Relaxed structures: P63/mmc LaSeF(10-10) on P63/mmc Sc2O2S(0001)

3 cells of LaSeF(10-10) on 10 of Sc2O2S(0001), with [1-21-3] along [5-4-10]; the film is strained by +4.5% and −0.2% in the plane and −1.1% along its normal. The learned potential PET-MAD placed the film on the substrate, for up to three pairs of terminations. DFT then relaxed up to 6 Å on each side of the interface, with the rest of the substrate held and the rest of the film rigid, and the same atoms of each slab alone.

The interface (30 F, 30 La, 60 O, 30 S, 60 Sc and 30 Se atoms), relaxed in r2SCAN+rVV10:
240
Lattice="-1.7637 9.1644 0 -10.5821 -6.1096 0 0 0 51.2" pbc="T T F"
O -10.585 -4.072 6.735
O -7.057 -4.072 6.735
O -8.821 -1.017 6.735
O -5.294 -1.017 6.735
O -1.766 -1.017 6.735
O -10.585 2.037 6.735
O -7.057 2.038 6.735
O -3.53 2.038 6.735
O -5.294 5.092 6.735
O -1.766 5.092 6.735
Sc -8.823 -5.092 7.312
Sc -10.586 -2.037 7.312
Sc -7.059 -2.037 7.312
Sc -3.532 -2.037 7.312
Sc -8.823 1.018 7.312
Sc -5.295 1.018 7.312
Sc -1.768 1.018 7.312
Sc -7.059 4.072 7.312
Sc -3.532 4.072 7.312
Sc -1.768 7.127 7.312
S -8.822 -3.056 9.095
S -5.295 -3.056 9.095
S -10.586 -0.001 9.095
S -7.059 -0.001 9.095
S -3.531 -0.001 9.095
S -0.004 -0.001 9.095
S -8.822 3.054 9.095
S -5.295 3.054 9.095
S -1.768 3.054 9.095
S -3.531 6.109 9.095
Sc -8.822 -5.093 10.883
Sc -10.586 -2.038 10.883
Sc -7.058 -2.038 10.883
Sc -3.531 -2.038 10.883
Sc -8.822 1.017 10.883
Sc -5.295 1.016 10.883
Sc -1.767 1.016 10.883
Sc -7.058 4.071 10.883
Sc -3.531 4.071 10.883
Sc -1.767 7.126 10.883
O -10.586 -4.073 11.399
O -7.059 -4.073 11.399
O -8.823 -1.019 11.399
O -5.295 -1.019 11.399
O -1.768 -1.019 11.399
O -10.586 2.036 11.399
O -7.059 2.036 11.399
O -3.531 2.036 11.399
O -5.295 5.091 11.399
O -1.768 5.091 11.399
O -8.818 -5.091 13.03
O -10.582 -2.036 13.03
O -7.055 -2.037 13.03
O -3.527 -2.037 13.03
O -8.818 1.018 13.03
O -5.291 1.018 13.03
O -1.764 1.018 13.03
O -7.055 4.073 13.03
O -3.527 4.073 13.03
O -1.764 7.128 13.03
Sc -10.582 -4.073 13.553
Sc -7.055 -4.073 13.553
Sc -8.818 -1.018 13.553
Sc -5.291 -1.018 13.553
Sc -1.764 -1.018 13.553
Sc -10.582 2.037 13.553
Sc -7.055 2.036 13.553
Sc -3.527 2.037 13.553
Sc -5.291 5.091 13.553
Sc -1.764 5.091 13.553
S -8.818 -3.055 15.346
S -5.291 -3.055 15.346
S -10.582 0 15.346
S -7.055 0 15.346
S -3.527 0 15.346
S 0 0 15.346
S -8.818 3.055 15.346
S -5.291 3.055 15.346
S -1.764 3.055 15.346
S -3.527 6.11 15.346
Sc -10.582 -4.073 17.138
Sc -7.055 -4.073 17.138
Sc -8.818 -1.018 17.138
Sc -5.291 -1.018 17.138
Sc -1.764 -1.018 17.138
Sc -10.582 2.037 17.138
Sc -7.055 2.036 17.138
Sc -3.527 2.037 17.138
Sc -5.291 5.091 17.138
Sc -1.764 5.091 17.138
O -8.818 -5.091 17.662
O -10.582 -2.036 17.662
O -7.055 -2.037 17.662
O -3.527 -2.037 17.662
O -8.818 1.018 17.662
O -5.291 1.018 17.662
O -1.764 1.018 17.662
O -7.055 4.073 17.662
O -3.527 4.073 17.662
O -1.764 7.128 17.662
O -10.586 -4.086 19.28
O -7.037 -4.063 19.295
O -8.821 -1.02 19.28
O -5.288 -1.022 19.289
O -1.767 -1.019 19.298
O -10.58 2.042 19.282
O -7.057 2.047 19.28
O -3.525 2.017 19.284
O -5.298 5.108 19.295
O -1.766 5.09 19.283
Sc -10.584 -2.037 19.799
Sc -7.063 -2.027 19.8
Sc -3.526 -2.03 19.805
Sc -8.825 1.023 19.812
Sc -5.3 1.023 19.797
Sc -1.756 1.01 19.799
Sc -10.576 4.07 19.811
Sc -7.056 4.071 19.81
Sc -3.529 4.065 19.795
Sc -1.745 7.127 19.814
S -1.774 3.019 21.548
S -5.283 3.089 21.545
S -8.832 -3.089 21.553
S -10.575 0.018 21.594
S -7.077 0.022 21.558
S -12.319 3.021 21.624
S -8.813 3.068 21.616
S -3.472 6.104 21.602
S -5.281 -2.973 21.693
S -3.564 -0.046 21.662
Sc -10.63 -2.115 23.32
Sc -1.76 1.021 23.342
Sc -5.356 1.135 23.331
Sc -5.113 7.011 23.346
Sc -7.227 -2.002 23.371
Sc -3.488 4.018 23.375
Sc -10.562 4.066 23.424
Sc -7.06 4.163 23.404
Sc -8.703 1.002 23.46
Sc -1.683 7.085 23.47
O -10.592 -4.125 23.927
O -8.969 -1.126 23.857
O -3.518 2.027 23.913
O -6.974 2.215 23.896
O -1.748 5.003 23.899
O -5.201 5.058 23.942
O -7.105 -4.043 23.977
O -1.699 -0.978 24.008
O -10.444 2.008 24.1
O -6.105 -0.545 24.3
F -3.917 -1.528 25.186
F -8.387 0.707 25.498
F -1.801 7.099 25.552
La -6.346 -0.239 26.634
La -10.342 1.033 26.717
La -3.866 7.851 26.657
Se -3.749 1.241 27.587
Se -10.182 -5.731 27.697
Se -8.917 -1.681 27.71
Se -4.853 -2.763 27.838
Se -7.793 2.452 27.876
Se -2.531 5.325 27.874
La -7.454 -4.198 29.008
F -2.187 -1.198 29.023
F -6.323 -0.175 29.048
F -10.442 0.844 29.049
La -1.028 2.871 28.987
La -5.151 3.868 28.991
F -9.55 -3.738 30.157
La -4.264 -0.709 30.163
La -8.359 0.344 30.194
F -3.11 3.263 30.17
F -7.183 4.418 30.233
La -1.925 7.422 30.204
Se -6.922 -2.238 31.406
Se -11.04 -1.241 31.384
Se -1.598 0.832 31.384
Se -5.725 1.851 31.401
Se -9.851 2.886 31.398
Se -4.543 5.891 31.397
La -9.551 -3.763 32.616
F -4.261 -0.708 32.589
F -8.376 0.31 32.589
La -3.084 3.365 32.616
La -7.199 4.383 32.616
F -1.909 7.438 32.589
F -7.493 -4.272 33.806
La -2.203 -1.218 33.78
La -6.318 -0.2 33.78
La -10.434 0.819 33.78
F -1.026 2.856 33.806
F -5.141 3.874 33.806
Se -10.138 -5.801 34.998
Se -4.849 -2.745 34.998
Se -8.964 -1.727 34.998
Se -3.671 1.327 34.998
Se -7.787 2.345 34.998
Se -2.498 5.401 34.998
La -7.493 -4.272 36.219
F -2.203 -1.217 36.192
F -6.318 -0.199 36.192
F -10.433 0.819 36.192
La -1.026 2.855 36.219
La -5.142 3.874 36.219
F -9.551 -3.763 37.409
La -4.261 -0.709 37.383
La -8.376 0.31 37.383
F -3.084 3.365 37.409
F -7.199 4.383 37.409
La -1.909 7.438 37.383
Se -6.91 -2.225 38.599
Se -11.025 -1.207 38.599
Se -1.62 0.804 38.6
Se -5.735 1.822 38.6
Se -9.851 2.84 38.6
Se -4.558 5.921 38.599
La -9.547 -3.763 39.823
F -4.262 -0.713 39.79
F -8.377 0.306 39.79
La -3.08 3.364 39.823
La -7.196 4.383 39.823
F -1.91 7.434 39.79
F -7.49 -4.278 41.002
La -2.207 -1.222 41.006
La -6.322 -0.204 41.006
La -10.437 0.814 41.006
F -1.023 2.85 41.002
F -5.138 3.868 41.002
Se -10.09 -5.826 42.183
Se -4.891 -2.723 42.184
Se -9.007 -1.705 42.184
Se -3.623 1.302 42.183
Se -7.738 2.321 42.183
Se -2.54 5.423 42.184
La -7.487 -4.274 43.344
La -1.021 2.854 43.344
La -5.136 3.872 43.344
F -9.545 -3.766 44.525
F -3.079 3.362 44.525
F -7.194 4.38 44.525

The strained slab of P63/mmc LaSeF(10-10) alone (30 F, 30 La and 30 Se atoms), relaxed in r2SCAN+rVV10:
90
Lattice="-1.7637 9.1644 0 -10.5821 -6.1096 0 0 0 33.6" pbc="T T F"
F -4.248 -0.706 7.267
F -8.363 0.312 7.267
F -1.896 7.44 7.267
La -2.19 -1.213 8.465
La -6.305 -0.195 8.465
La -10.42 0.823 8.465
Se -10.165 -5.768 9.592
Se -4.798 -2.766 9.592
Se -8.914 -1.748 9.592
Se -3.698 1.36 9.592
Se -7.813 2.378 9.592
Se -2.447 5.38 9.592
La -7.481 -4.266 10.81
F -2.192 -1.215 10.795
F -6.307 -0.197 10.795
F -10.422 0.822 10.795
La -1.014 2.861 10.81
La -5.129 3.88 10.81
F -9.54 -3.76 12.005
La -4.248 -0.703 11.985
La -8.363 0.316 11.985
F -3.073 3.368 12.005
F -7.188 4.386 12.005
La -1.897 7.443 11.985
Se -6.896 -2.24 13.189
Se -11.011 -1.222 13.189
Se -1.602 0.834 13.189
Se -5.717 1.852 13.189
Se -9.833 2.871 13.189
Se -4.545 5.906 13.189
La -9.539 -3.757 14.418
F -4.248 -0.702 14.391
F -8.364 0.316 14.391
La -3.072 3.371 14.418
La -7.187 4.389 14.418
F -1.897 7.444 14.391
F -7.481 -4.266 15.608
La -2.191 -1.212 15.582
La -6.306 -0.194 15.582
La -10.422 0.825 15.582
F -1.014 2.862 15.608
F -5.129 3.88 15.608
Se -10.126 -5.795 16.8
Se -4.837 -2.739 16.8
Se -8.952 -1.721 16.8
Se -3.659 1.333 16.8
Se -7.775 2.351 16.8
Se -2.486 5.407 16.8
La -7.481 -4.266 18.02
F -2.191 -1.211 17.994
F -6.306 -0.193 17.994
F -10.421 0.825 17.994
La -1.014 2.861 18.02
La -5.13 3.88 18.02
F -9.539 -3.757 19.211
La -4.249 -0.703 19.184
La -8.364 0.316 19.184
F -3.072 3.371 19.211
F -7.187 4.389 19.211
La -1.897 7.443 19.184
Se -6.898 -2.219 20.401
Se -11.013 -1.201 20.401
Se -1.608 0.81 20.402
Se -5.723 1.828 20.402
Se -9.838 2.846 20.402
Se -4.546 5.927 20.401
La -9.535 -3.757 21.625
F -4.25 -0.707 21.591
F -8.365 0.312 21.591
La -3.068 3.371 21.625
La -7.184 4.389 21.625
F -1.898 7.44 21.591
F -7.478 -4.272 22.804
La -2.195 -1.216 22.808
La -6.31 -0.198 22.808
La -10.425 0.82 22.808
F -1.011 2.856 22.804
F -5.126 3.874 22.804
Se -4.879 -2.717 23.985
Se -8.995 -1.699 23.985
Se -3.611 1.308 23.985
Se -7.726 2.327 23.985
Se -11.841 3.345 23.985
Se -2.528 5.429 23.985
La -7.475 -4.268 25.146
La -1.008 2.86 25.146
La -5.124 3.878 25.146
F -9.533 -3.76 26.327
F -3.066 3.368 26.327
F -7.182 4.386 26.327
